Relaxed crystal structures

GdThCN (P4/mmm), relaxed in r2SCAN:
{"group": "P4/mmm", "cell": {"a": 3.657, "c": 5.165}, "sites": [["Gd", "1a", 0, 0, 0], ["Th", "1d", 0.5, 0.5, 0.5], ["C", "1c", 0.5, 0.5, 0], ["N", "1b", 0, 0, 0.5]]}

Nb2In2C (R-3m), relaxed in r2SCAN:
{"group": "R-3m", "cell": {"a": 3.204, "c": 29.944}, "sites": [["C", "3a", 0, 0, 0], ["Nb", "6c", 0, 0, 0.2937], ["In", "6c", 0, 0, 0.4529]]}

Zr2Sn2C (R-3m), relaxed in r2SCAN:
{"group": "R-3m", "cell": {"a": 3.371, "c": 30.2}, "sites": [["C", "3a", 0, 0, 0], ["Zr", "6c", 0, 0, 0.2912], ["Sn", "6c", 0, 0, 0.4531]]}

Zr2Sn2C (R-3m), relaxed in PBE:
{"group": "R-3m", "cell": {"a": 3.37, "c": 30.468}, "sites": [["C", "3a", 0, 0, 0], ["Zr", "6c", 0, 0, 0.2916], ["Sn", "6c", 0, 0, 0.4529]]}

NbVIn2C (R3m), relaxed in r2SCAN:
{"group": "R3m", "cell": {"a": 3.134, "c": 29.261}, "sites": [["C", "3a", 0, 0, 0], ["Nb", "3a", 0, 0, 0.2908], ["V", "3a", 0, 0, 0.7002], ["In", "3a", 0, 0, 0.4445], ["In", "3a", 0, 0, 0.5415]]}

WMoZn2C (P3m1), relaxed in r2SCAN:
{"group": "P3m1", "cell": {"a": 2.925, "c": 8.988}, "sites": [["C", "1a", 0, 0, 0], ["Mo", "1b", "1/3", "2/3", 0.1423], ["W", "1c", "2/3", "1/3", 0.8572], ["Zn", "1c", "2/3", "1/3", 0.3857], ["Zn", "1b", "1/3", "2/3", 0.6132]]}
